Relaxed structures: Fm-3m ThP(100) on I41/amd Mo2N(001)

1 cell of ThP(100) on 1 of Mo2N(001), with [01-1] along [100]; the film is strained by +2.8% and +2.8% in the plane and −0.6% along its normal. The learned potential PET-MAD placed the film on the substrate, for up to three pairs of terminations. DFT then relaxed up to 6 Å on each side of the interface, with the rest of the substrate held and the rest of the film rigid, and the same atoms of each slab alone.

The interface (12 Mo, 6 N, 4 P and 4 Th atoms), relaxed in r2SCAN+rVV10:
26
Lattice="4.2552 0 0 0 4.2552 0 0 0 34.56" pbc="T T F"
N 4.229 2.052 6.707
Mo 2.103 2.256 7.002
Mo 4.241 4.224 7.049
Mo 2.104 0.007 8.758
Mo 4.226 2.08 8.876
N 2.089 2.107 8.998
Mo 4.221 0.022 10.803
N 2.077 0.001 10.884
Mo 2.145 2.131 11.068
Mo 0.017 2.126 12.709
N 4.23 4.252 12.885
Mo 2.089 4.253 12.966
N 4.237 2.13 14.806
Mo 2.119 2.128 14.868
Mo 4.142 0 14.99
Mo 2.07 4.255 16.735
N 1.813 2.126 16.903
Mo 3.925 2.131 16.867
P 3.768 4.243 18.826
Th 1.643 2.119 19.306
P 1.62 2.116 22.141
Th 3.749 4.244 22.067
Th 1.62 2.116 24.968
P 3.747 4.242 24.976
Th 3.752 4.238 27.717
P 1.629 2.109 27.935

The strained slab of Fm-3m ThP(100) alone (4 P and 4 Th atoms), relaxed in r2SCAN+rVV10:
8
Lattice="4.2552 0 0 0 4.2552 0 0 0 22.4" pbc="T T F"
P 3.978 4.243 6.786
Th 1.849 2.115 6.999
P 1.843 2.115 9.755
Th 3.971 4.242 9.776
Th 1.838 2.112 12.643
P 3.964 4.238 12.651
Th 3.97 4.234 15.393
P 1.846 2.106 15.611
